Relaxed structures from a DFT study of the etch step (*O)SiF3 + HF(g) → *OH + SiF4(g) (HF breaking the last Si-O back bond; once the site has reacted with 2 HF) on α-cristobalite SiO2(101) with 4.9 single silanols per nm²

They can include metastable forms and reference structures, such as a clean host or a free molecule. Learned potentials proposed many of the starting structures, and made any amorphous part.

A slab (F4H18O63Si32), relaxed in r2SCAN+rVV10 with the first 40 atoms held:
117
Lattice="12.8567 0 0 -2.0524 12.6918 0 0 0 25" pbc="T T F"
H 7.08 2.814 6
H 3.353 5.987 6
H -0.375 9.16 6
H 8.755 12.333 6
H 1.73 0.184 6.474
H 10.859 3.357 6.474
H 7.132 6.53 6.474
H 3.405 9.703 6.474
O 5.86 1.102 7.332
O 2.133 4.275 7.332
O 11.262 7.448 7.332
O 7.535 10.621 7.332
Si 6.589 2.542 7.355
Si 2.862 5.715 7.355
Si -0.866 8.888 7.355
Si 8.264 12.061 7.355
Si 2.254 0.295 7.843
O 9.267 0.518 7.774
Si 11.383 3.467 7.843
O 5.539 3.691 7.774
Si 7.656 6.64 7.843
O 1.812 6.864 7.774
Si 3.929 9.813 7.843
O 10.941 10.037 7.774
O 0 2.816 7.898
O 9.129 5.989 7.898
O 5.402 9.162 7.898
O 1.675 12.335 7.898
Si 5.232 0.017 8.345
O 2.383 1.84 8.29
Si 1.505 3.19 8.345
O 11.512 5.013 8.29
Si 10.634 6.363 8.345
O 7.785 8.186 8.29
Si 6.907 9.536 8.345
O 4.058 11.358 8.29
O 7.806 2.577 8.414
O 4.078 5.75 8.414
O 0.351 8.923 8.414
O 9.481 12.096 8.414
Si 10.777 11.236 8.848
Si 9.105 1.717 8.851
O 10.408 2.673 8.865
Si 5.378 4.89 8.857
O 6.679 5.847 8.862
Si 1.649 8.063 8.853
O 2.952 9.025 8.87
O -0.773 12.189 8.865
O 5.222 0.625 9.846
O 1.56 3.878 9.8
O 10.657 7.028 9.814
O 6.906 10.174 9.826
O 1.466 7.475 10.344
O 10.549 10.649 10.33
O 8.929 1.134 10.355
O 5.21 4.293 10.351
O 0.294 2.131 11.224
O 9.226 5.378 11.234
O 5.637 8.336 11.24
Si 4.588 0.38 11.305
Si 0.958 3.604 11.265
Si 10.014 6.791 11.272
Si 6.254 9.831 11.26
O 1.818 11.625 11.35
O -0.119 4.748 11.634
O 9.005 7.995 11.64
O 5.029 10.868 11.586
O 3.563 1.547 11.719
H 4.185 10.414 11.715
Si 9.581 1.38 11.813
Si -1.746 10.812 11.839
O 11.054 0.752 11.941
Si 5.753 4.432 11.875
Si 1.995 7.648 11.867
O -0.303 10.095 11.949
O 7.24 3.828 12.042
O 3.468 7.016 12.034
O 9.679 2.948 12.161
O 2.131 9.219 12.25
O -1.514 12.369 12.207
H 4.517 12.556 12.211
Si 12.589 1.071 12.314
Si 8.763 4.274 12.33
O 5.844 5.975 12.323
O 5.804 0.438 12.417
O 2.144 3.68 12.359
O 11.202 6.779 12.37
Si 5.011 7.35 12.379
O 7.43 10.011 12.355
Si 1.187 10.536 12.391
Si -0.348 5.907 12.75
Si 3.388 2.752 12.803
O 4.751 3.614 12.841
O 0.949 6.872 12.827
Si 8.747 9.148 12.756
O 10.044 10.112 12.831
O 8.652 0.588 12.891
H 5.419 0.388 13.849
O -0.134 1.716 13.799
O 8.94 4.891 13.822
O 5.092 8.055 13.829
O 1.116 11.098 13.894
H 0.737 1.656 14.215
H 9.834 4.867 14.188
O -0.725 5.233 14.182
H 5.96 8.24 14.206
O 8.358 8.48 14.184
O 2.971 2.168 14.255
H 1.832 11.594 14.313
Si 6.72 12.619 14.343
H -0.245 4.445 14.451
H 8.812 7.676 14.454
F 5.589 11.548 14.502
F 8.111 11.939 14.576
F 5 0.328 14.737
H 3.603 1.57 14.681
F 8.575 1.015 15.451

A slab (F4H18O63Si32), relaxed in r2SCAN+rVV10 with the first 40 atoms held:
117
Lattice="12.8567 0 0 -2.0524 12.6918 0 0 0 25" pbc="T T F"
H 7.08 2.814 6
H 3.353 5.987 6
H -0.375 9.16 6
H 8.755 12.333 6
H 1.73 0.184 6.474
H 10.859 3.357 6.474
H 7.132 6.53 6.474
H 3.405 9.703 6.474
O 5.86 1.102 7.332
O 2.133 4.275 7.332
O 11.262 7.448 7.332
O 7.535 10.621 7.332
Si 6.589 2.542 7.355
Si 2.862 5.715 7.355
Si -0.866 8.888 7.355
Si 8.264 12.061 7.355
Si 2.254 0.295 7.843
O 9.267 0.518 7.774
Si 11.383 3.467 7.843
O 5.539 3.691 7.774
Si 7.656 6.64 7.843
O 1.812 6.864 7.774
Si 3.929 9.813 7.843
O 10.941 10.037 7.774
O 0 2.816 7.898
O 9.129 5.989 7.898
O 5.402 9.162 7.898
O 1.675 12.335 7.898
Si 5.232 0.017 8.345
O 2.383 1.84 8.29
Si 1.505 3.19 8.345
O 11.512 5.013 8.29
Si 10.634 6.363 8.345
O 7.785 8.186 8.29
Si 6.907 9.536 8.345
O 4.058 11.358 8.29
O 7.806 2.577 8.414
O 4.078 5.75 8.414
O 0.351 8.923 8.414
O 9.481 12.096 8.414
Si 9.105 1.719 8.845
Si 10.777 11.236 8.846
O 10.408 2.67 8.868
Si 5.374 4.891 8.852
O 6.679 5.844 8.861
Si 1.652 8.065 8.851
O 2.952 9.025 8.861
O -0.777 12.192 8.862
O 5.281 0.606 9.849
O 1.518 3.887 9.8
O 10.665 7.015 9.82
O 6.947 10.161 9.829
O 8.928 1.109 10.348
O 5.166 4.298 10.337
O 1.479 7.495 10.348
O 10.547 10.661 10.334
H 5.397 11.967 10.961
Si 4.531 0.452 11.278
O 0.185 2.244 11.282
Si 0.906 3.698 11.276
O 9.084 5.539 11.289
Si 9.999 6.872 11.28
Si 6.258 9.969 11.279
O 1.634 11.757 11.256
O 5.508 8.544 11.355
O 3.546 1.72 11.488
O 5.187 11.181 11.482
O -0.143 4.866 11.635
O 9.057 8.147 11.58
Si 9.523 1.486 11.809
Si 11.083 10.875 11.844
Si 5.696 4.498 11.856
Si 1.97 7.734 11.875
O 9.645 3.074 12.011
O 7.173 3.863 12.012
O -0.34 10.166 12.022
O 10.972 0.825 12.057
O 3.428 7.096 12.116
O 5.811 6.066 12.215
O 2.089 9.311 12.222
O -1.557 12.452 12.15
Si 12.529 1.126 12.317
Si 8.685 4.35 12.301
Si 1.179 10.637 12.33
O 2.097 3.741 12.364
O 11.152 6.813 12.407
Si 4.975 7.436 12.422
O 7.421 10.066 12.402
O 5.567 0.512 12.519
H 4.094 12.437 12.624
Si 3.361 2.791 12.694
O 4.681 3.712 12.842
Si -0.354 5.996 12.797
O 0.897 7.017 12.836
Si 8.753 9.219 12.757
O 8.521 0.838 12.901
O 10.013 10.233 12.87
O 8.911 4.901 13.81
O 1.32 11.332 13.798
O -0.139 1.682 13.858
O 5.131 7.992 13.932
O 2.932 2.009 14.062
H 0.776 1.823 14.157
O 8.407 8.472 14.157
H 3.405 1.192 14.261
O -0.456 5.358 14.269
H 6.024 8.151 14.261
H 8.931 7.708 14.413
Si 8.38 0.528 14.457
H 11.613 2.489 14.535
H 9.158 4.253 14.478
H 11.734 4.688 14.469
H 1.448 10.755 14.553
F 5.227 12.126 14.671
F 10.885 3.046 14.858
F 9.724 0.003 15.065
F 7.957 1.821 15.237

A slab (F4H18O63Si32), relaxed in r2SCAN+rVV10 with the first 40 atoms held:
117
Lattice="12.8567 0 0 -2.0524 12.6918 0 0 0 25" pbc="T T F"
H 7.08 2.814 6
H 3.353 5.987 6
H -0.375 9.16 6
H 8.755 12.333 6
H 1.73 0.184 6.474
H 10.859 3.357 6.474
H 7.132 6.53 6.474
H 3.405 9.703 6.474
O 5.86 1.102 7.332
O 2.133 4.275 7.332
O 11.262 7.448 7.332
O 7.535 10.621 7.332
Si 6.589 2.542 7.355
Si 2.862 5.715 7.355
Si -0.866 8.888 7.355
Si 8.264 12.061 7.355
Si 2.254 0.295 7.843
O 9.267 0.518 7.774
Si 11.383 3.467 7.843
O 5.539 3.691 7.774
Si 7.656 6.64 7.843
O 1.812 6.864 7.774
Si 3.929 9.813 7.843
O 10.941 10.037 7.774
O 0 2.816 7.898
O 9.129 5.989 7.898
O 5.402 9.162 7.898
O 1.675 12.335 7.898
Si 5.232 0.017 8.345
O 2.383 1.84 8.29
Si 1.505 3.19 8.345
O 11.512 5.013 8.29
Si 10.634 6.363 8.345
O 7.785 8.186 8.29
Si 6.907 9.536 8.345
O 4.058 11.358 8.29
O 7.806 2.577 8.414
O 4.078 5.75 8.414
O 0.351 8.923 8.414
O 9.481 12.096 8.414
Si 10.776 11.237 8.85
Si 9.104 1.718 8.85
O 10.408 2.668 8.869
Si 5.378 4.892 8.853
O 6.678 5.849 8.859
Si 1.649 8.063 8.855
O 2.951 9.023 8.861
O -0.775 12.19 8.862
O 1.551 3.889 9.795
O 10.657 7.053 9.802
O 6.967 10.148 9.829
O 5.244 0.602 9.86
O 5.213 4.293 10.342
O 1.464 7.48 10.347
O 10.527 10.688 10.344
O 8.906 1.121 10.36
H 5.565 12.035 10.839
O 0.234 2.182 11.215
O 9.125 5.49 11.206
Si 9.972 6.866 11.246
Si 4.521 0.414 11.299
Si 0.914 3.649 11.251
Si 6.248 9.998 11.266
O 1.603 11.739 11.279
O 5.399 8.637 11.361
O 5.263 11.297 11.389
O 3.608 1.698 11.641
O -0.159 4.807 11.59
O 8.996 8.104 11.587
Si 9.537 1.478 11.822
Si 5.714 4.568 11.862
Si 1.935 7.707 11.885
Si 11.054 10.871 11.863
O 10.997 0.833 11.991
O 9.636 3.065 12.042
O -0.374 10.15 12.016
O 7.184 3.95 12.119
O 5.816 6.151 12.143
O 3.399 7.083 12.132
O 2.038 9.28 12.227
O -1.571 12.433 12.235
Si 12.542 1.143 12.33
Si 8.724 4.378 12.315
O 2.076 3.719 12.368
O 11.137 6.816 12.365
Si 4.935 7.483 12.417
O 7.393 10.057 12.402
Si 1.139 10.609 12.362
H 4.252 12.315 12.368
O 5.648 0.342 12.488
Si -0.405 5.946 12.725
Si 3.38 2.853 12.771
O 4.676 3.813 12.847
O 0.872 6.927 12.827
Si 8.716 9.192 12.762
O 8.586 0.795 12.94
O 9.982 10.192 12.862
O -0.156 1.811 13.804
O 8.991 4.962 13.805
O 5.105 7.999 13.934
O 1.319 11.145 13.875
H 5.424 0.63 13.983
H 9.908 4.952 14.116
O -0.793 5.234 14.139
H 0.983 12.003 14.142
H 0.727 1.791 14.199
O 3.007 2.181 14.198
O 8.354 8.451 14.159
H 5.99 8.193 14.261
Si 8.645 0.067 14.364
H -0.328 4.43 14.386
H 8.797 7.626 14.379
F 5.47 11.668 14.416
F 7.98 12.072 14.608
H 3.756 1.788 14.685
F 5.224 0.9 14.891
F 8.409 1.098 15.512

A slab (H18O63Si31), relaxed in r2SCAN+rVV10 with the first 40 atoms held:
112
Lattice="12.8567 0 0 -2.0524 12.6918 0 0 0 25" pbc="T T F"
H 7.08 2.814 6
H 3.353 5.987 6
H -0.375 9.16 6
H 8.755 12.333 6
H 1.73 0.184 6.474
H 10.859 3.357 6.474
H 7.132 6.53 6.474
H 3.405 9.703 6.474
O 5.86 1.102 7.332
O 2.133 4.275 7.332
O 11.262 7.448 7.332
O 7.535 10.621 7.332
Si 6.589 2.542 7.355
Si 2.862 5.715 7.355
Si -0.866 8.888 7.355
Si 8.264 12.061 7.355
Si 2.254 0.295 7.843
O 9.267 0.518 7.774
Si 11.383 3.467 7.843
O 5.539 3.691 7.774
Si 7.656 6.64 7.843
O 1.812 6.864 7.774
Si 3.929 9.813 7.843
O 10.941 10.037 7.774
O 0 2.816 7.898
O 9.129 5.989 7.898
O 5.402 9.162 7.898
O 1.675 12.335 7.898
Si 5.232 0.017 8.345
O 2.383 1.84 8.29
Si 1.505 3.19 8.345
O 11.512 5.013 8.29
Si 10.634 6.363 8.345
O 7.785 8.186 8.29
Si 6.907 9.536 8.345
O 4.058 11.358 8.29
O 7.806 2.577 8.414
O 4.078 5.75 8.414
O 0.351 8.923 8.414
O 9.481 12.096 8.414
Si 5.373 4.892 8.847
Si 9.109 1.724 8.85
O 10.407 2.68 8.863
O 6.679 5.843 8.864
Si 1.65 8.065 8.853
O 2.951 9.028 8.863
Si 10.777 11.237 8.851
O -0.771 12.185 8.862
O 1.516 3.847 9.815
O 10.658 6.981 9.835
O 6.928 10.152 9.833
O 5.311 0.583 9.865
O 5.138 4.29 10.321
O 10.542 10.668 10.34
O 8.931 1.162 10.352
O 1.466 7.503 10.351
H 4.873 11.555 10.868
O 0.056 2.186 11.219
Si 4.538 0.502 11.292
Si 0.83 3.61 11.251
O 9.124 5.404 11.278
Si 9.991 6.775 11.287
O 5.528 8.466 11.299
Si 6.289 9.89 11.292
O 1.734 11.758 11.343
O 3.443 1.695 11.413
O -0.193 4.815 11.577
O 9.011 8.021 11.595
O 5.283 11.131 11.63
Si 9.397 1.41 11.889
Si 5.625 4.471 11.851
Si 1.932 7.716 11.889
Si 11.057 10.881 11.861
O 7.097 3.824 12.021
O -0.334 10.232 12.021
O 10.861 0.78 12.139
O 3.401 7.093 12.12
O 5.764 6.026 12.243
O -1.667 12.448 12.225
O 9.509 2.977 12.274
Si 8.603 4.312 12.348
O 2.039 9.283 12.277
Si 12.417 1.138 12.36
O 1.976 3.64 12.392
O 11.134 6.752 12.428
Si 4.953 7.415 12.406
O 7.434 9.961 12.423
Si 1.186 10.649 12.381
O 5.515 0.686 12.555
H 6.464 0.891 12.566
H 6.024 12.477 12.623
Si 3.283 2.728 12.665
O 8.28 0.716 12.841
O 4.578 3.691 12.801
Si -0.376 5.909 12.767
O 0.864 6.949 12.822
Si 8.769 9.111 12.77
O 10.024 10.128 12.854
O -0.199 1.816 13.823
O 8.732 5.045 13.799
O 5.129 8.015 13.897
O 1.307 11.331 13.855
O 2.937 1.923 14.038
H 0.717 1.794 14.139
H 3.439 1.12 14.218
H -0.491 4.221 14.226
O -0.532 5.183 14.201
H 6.026 8.158 14.22
O 8.457 8.366 14.179
H 8.843 7.493 14.312
H 8.736 4.496 14.586
H 1.275 10.756 14.622
